Relaxed structures: Fm-3m CaTe(100) on P2/c InTaO4(010)

5 cells of CaTe(100) on 4 of InTaO4(010), with [031] along [100]; the film is strained by +2.9% and −4.0% in the plane and +0.4% along its normal. The learned potential PET-MAD placed the film on the substrate, for up to three pairs of terminations. DFT then relaxed up to 6 Å on each side of the interface, with the rest of the substrate held and the rest of the film rigid, and the same atoms of each slab alone.

The interface (30 Ca, 32 In, 128 O, 32 Ta and 30 Te atoms), relaxed in r2SCAN+rVV10:
252
Lattice="9.6746 0 0 0.2394 10.3214 0 0 0 53.76" pbc="T T F"
O 3.59 0.309 6.819
O 8.427 0.309 6.819
O 1.304 2.278 6.82
O 6.141 2.278 6.82
O 3.709 5.47 6.819
O 8.546 5.47 6.819
O 1.424 7.439 6.82
O 6.261 7.439 6.82
In 4.924 3.875 7.357
In 9.762 3.875 7.357
In 5.044 9.036 7.357
In 9.881 9.036 7.357
Ta 2.445 1.293 7.938
Ta 7.283 1.293 7.938
Ta 2.565 6.453 7.938
Ta 7.402 6.453 7.938
O 3.54 2.853 8.457
O 8.378 2.853 8.457
O 1.474 4.894 8.457
O 6.312 4.894 8.457
O 3.66 8.014 8.457
O 8.497 8.014 8.457
O 1.594 10.054 8.457
O 6.432 10.054 8.457
O 3.467 0.305 9.606
O 8.305 0.305 9.606
O 1.427 2.276 9.604
O 6.264 2.276 9.604
O 3.587 5.466 9.606
O 8.424 5.466 9.606
O 1.546 7.436 9.604
O 6.384 7.436 9.604
Ta 2.508 3.87 10.052
Ta 7.345 3.87 10.052
Ta 2.628 9.031 10.052
Ta 7.465 9.031 10.052
In 0.03 1.29 10.858
In 4.867 1.29 10.858
In 0.149 6.451 10.858
In 4.987 6.451 10.858
O 3.743 3.086 11.232
O 8.581 3.086 11.232
O 1.271 4.654 11.232
O 6.108 4.654 11.232
O 3.863 8.247 11.232
O 8.7 8.247 11.232
O 1.391 9.814 11.232
O 6.228 9.814 11.232
O 3.685 0.511 12.586
O 8.523 0.511 12.586
O 1.212 2.07 12.586
O 6.049 2.07 12.586
O 3.805 5.671 12.586
O 8.642 5.671 12.586
O 1.331 7.23 12.586
O 6.169 7.23 12.586
In 0.09 3.87 12.928
In 4.927 3.87 12.928
In 0.21 9.031 12.928
In 5.047 9.031 12.928
Ta 2.449 1.29 13.787
Ta 7.286 1.29 13.787
Ta 2.568 6.451 13.787
Ta 7.406 6.451 13.787
O 3.526 2.906 14.199
O 8.363 2.906 14.199
O 1.491 4.835 14.199
O 6.329 4.835 14.199
O 3.645 8.067 14.199
O 8.483 8.067 14.199
O 1.611 9.996 14.199
O 6.448 9.996 14.199
O 3.466 0.326 15.379
O 8.303 0.326 15.379
O 1.431 2.255 15.379
O 6.269 2.255 15.379
O 3.585 5.486 15.379
O 8.423 5.486 15.379
O 1.551 7.415 15.379
O 6.388 7.415 15.379
Ta 2.508 3.87 15.792
Ta 7.346 3.87 15.792
Ta 2.628 9.031 15.792
Ta 7.465 9.031 15.792
In 0.03 1.29 16.651
In 4.867 1.29 16.651
In 0.15 6.451 16.651
In 4.987 6.451 16.651
O 3.745 3.091 16.992
O 8.583 3.091 16.992
O 1.272 4.65 16.992
O 6.109 4.65 16.992
O 3.865 8.252 16.992
O 8.702 8.252 16.992
O 1.391 9.811 16.992
O 6.229 9.811 16.992
O 3.685 0.511 18.368
O 8.523 0.511 18.368
O 1.212 2.07 18.368
O 6.049 2.07 18.368
O 3.805 5.671 18.368
O 8.642 5.671 18.368
O 1.331 7.23 18.368
O 6.169 7.23 18.368
In 0.09 3.87 18.709
In 4.927 3.87 18.709
In 0.21 9.031 18.709
In 5.047 9.031 18.709
Ta 2.449 1.29 19.569
Ta 7.286 1.29 19.569
Ta 2.568 6.451 19.569
Ta 7.406 6.451 19.569
O 3.526 2.906 19.981
O 8.363 2.906 19.981
O 1.491 4.835 19.981
O 6.329 4.835 19.981
O 3.645 8.067 19.981
O 8.483 8.067 19.981
O 1.611 9.996 19.981
O 6.448 9.996 19.981
O 3.466 0.326 21.161
O 8.303 0.326 21.161
O 1.431 2.255 21.161
O 6.269 2.255 21.161
O 3.585 5.486 21.161
O 8.423 5.486 21.161
O 1.551 7.415 21.161
O 6.388 7.415 21.161
Ta 2.508 3.87 21.573
Ta 7.346 3.87 21.573
Ta 2.628 9.031 21.573
Ta 7.465 9.031 21.573
In 0.03 1.29 22.433
In 4.867 1.29 22.433
In 0.15 6.451 22.433
In 4.987 6.451 22.433
O 3.745 3.091 22.774
O 8.583 3.091 22.774
O 1.272 4.65 22.774
O 6.109 4.65 22.774
O 3.865 8.252 22.774
O 8.702 8.252 22.774
O 1.391 9.811 22.774
O 6.229 9.811 22.774
O 8.536 0.487 24.136
O 6.044 2.08 24.119
O 8.649 5.66 24.122
O 6.156 7.254 24.138
O 3.681 0.53 24.168
O 1.232 2.061 24.157
O 3.784 5.679 24.159
O 1.335 7.211 24.17
In 0.135 3.881 24.489
In 4.882 3.859 24.491
In 0.252 9.032 24.485
In 5.005 9.032 24.484
Ta 7.287 1.284 25.297
Ta 7.406 6.458 25.298
Ta 2.456 1.299 25.381
Ta 2.562 6.446 25.381
O 8.376 2.887 25.678
O 6.315 4.856 25.68
O 8.483 8.067 25.708
O 6.448 9.996 25.708
O 3.521 2.904 25.817
O 1.492 4.839 25.821
O 3.626 8.062 25.778
O 1.63 9.999 25.784
O 6.197 2.279 26.852
O 1.366 2.351 26.93
O 3.644 5.395 26.934
O 8.496 5.462 26.859
O 3.478 0.325 27
O 8.24 0.43 26.985
O 6.455 7.311 26.988
O 1.541 7.416 27.01
Ta 7.349 3.871 27.211
Ta 7.464 9.032 27.278
Ta 2.628 9.031 27.44
Ta 2.497 3.879 27.471
In 4.985 1.225 28.174
In 0.034 1.417 28.199
In 4.991 6.313 28.198
In 9.703 6.519 28.194
O 8.388 3.048 28.515
O 6.293 4.676 28.514
O 3.885 8.132 28.53
O 8.788 8.479 28.466
O 6.148 9.591 28.468
O 1.403 9.94 28.543
O 3.544 2.822 28.661
O 1.469 4.923 28.68
Ca 7.348 3.834 30.51
Ca 5.294 8.519 30.495
Ca 9.528 9.521 30.495
Te 8.344 6.66 30.829
Te 6.224 1.044 30.86
Te 0.454 2.331 30.985
Ca 3.445 2.285 30.972
Te 4.564 5.305 31
Ca 1.576 5.652 31.026
Te 2.5 8.724 31.365
Te 3.395 1.865 34.133
Te 7.298 3.833 34.064
Te 5.519 8.047 34.103
Te 9.31 9.952 34.111
Ca 6.247 0.775 34.196
Ca 0.442 2.661 34.195
Ca 4.478 5.005 34.2
Te 1.512 5.753 34.182
Ca 8.348 6.896 34.181
Ca 2.574 8.998 34.275
Te 6.255 0.732 37.341
Ca 3.377 1.764 37.341
Te 0.499 2.796 37.341
Ca 7.295 3.828 37.341
Te 4.416 4.861 37.341
Ca 1.538 5.893 37.341
Te 8.334 6.925 37.341
Ca 5.456 7.957 37.341
Te 2.577 8.989 37.341
Ca 9.373 10.021 37.341
Ca 6.255 0.732 40.535
Te 3.377 1.764 40.535
Ca 0.499 2.796 40.535
Te 7.295 3.828 40.535
Ca 4.416 4.861 40.535
Te 1.538 5.893 40.535
Ca 8.334 6.925 40.535
Te 5.456 7.957 40.535
Ca 2.577 8.989 40.535
Te 9.373 10.021 40.535
Te 6.258 0.73 43.691
Ca 3.383 1.768 43.748
Te 0.502 2.795 43.691
Ca 7.3 3.833 43.748
Te 4.419 4.859 43.691
Ca 1.543 5.897 43.748
Te 8.337 6.923 43.691
Ca 5.461 7.961 43.748
Te 2.58 8.987 43.691
Ca 9.379 10.025 43.748
Ca 6.262 0.73 46.788
Ca 0.505 2.795 46.788
Ca 4.423 4.859 46.788
Ca 8.34 6.923 46.788
Ca 2.584 8.987 46.788
Te 3.383 1.761 46.965
Te 7.301 3.825 46.965
Te 1.544 5.89 46.965
Te 5.462 7.954 46.965
Te 9.38 10.018 46.965

The strained slab of Fm-3m CaTe(100) alone (30 Ca and 30 Te atoms), relaxed in r2SCAN+rVV10:
60
Lattice="9.6746 0 0 0.2394 10.3214 0 0 0 30.24" pbc="T T F"
Te 6.268 0.733 7.094
Te 0.513 2.797 7.094
Te 4.428 4.863 7.094
Te 8.347 6.927 7.094
Te 2.59 8.99 7.097
Ca 3.391 1.767 7.274
Ca 7.309 3.832 7.275
Ca 1.551 5.894 7.274
Ca 5.469 7.961 7.275
Ca 9.388 10.024 7.271
Ca 6.266 0.735 10.307
Ca 0.51 2.8 10.307
Ca 4.427 4.863 10.307
Ca 8.345 6.928 10.307
Ca 2.588 8.991 10.305
Te 3.387 1.766 10.366
Te 7.305 3.831 10.367
Te 1.549 5.896 10.366
Te 5.466 7.959 10.365
Te 9.384 10.024 10.367
Te 6.264 0.736 13.523
Ca 3.386 1.768 13.523
Te 0.507 2.8 13.523
Ca 7.304 3.832 13.523
Te 4.425 4.865 13.523
Ca 1.547 5.897 13.523
Te 8.343 6.929 13.523
Ca 5.464 7.961 13.523
Te 2.586 8.993 13.523
Ca 9.382 10.025 13.523
Ca 6.264 0.736 16.717
Te 3.386 1.768 16.717
Ca 0.507 2.8 16.717
Te 7.304 3.832 16.717
Ca 4.425 4.865 16.717
Te 1.547 5.897 16.717
Ca 8.343 6.929 16.717
Te 5.464 7.961 16.717
Ca 2.586 8.993 16.717
Te 9.382 10.025 16.717
Te 6.267 0.734 19.873
Ca 3.391 1.772 19.931
Te 0.51 2.799 19.873
Ca 7.309 3.837 19.931
Te 4.428 4.863 19.873
Ca 1.552 5.901 19.931
Te 8.346 6.927 19.873
Ca 5.47 7.965 19.931
Te 2.589 8.992 19.873
Ca 9.388 10.03 19.931
Ca 6.271 0.734 22.97
Ca 0.514 2.799 22.97
Ca 4.432 4.863 22.97
Ca 8.349 6.927 22.97
Ca 2.592 8.991 22.97
Te 3.392 1.765 23.147
Te 7.31 3.829 23.147
Te 1.553 5.894 23.147
Te 5.471 7.958 23.147
Te 9.389 10.022 23.147
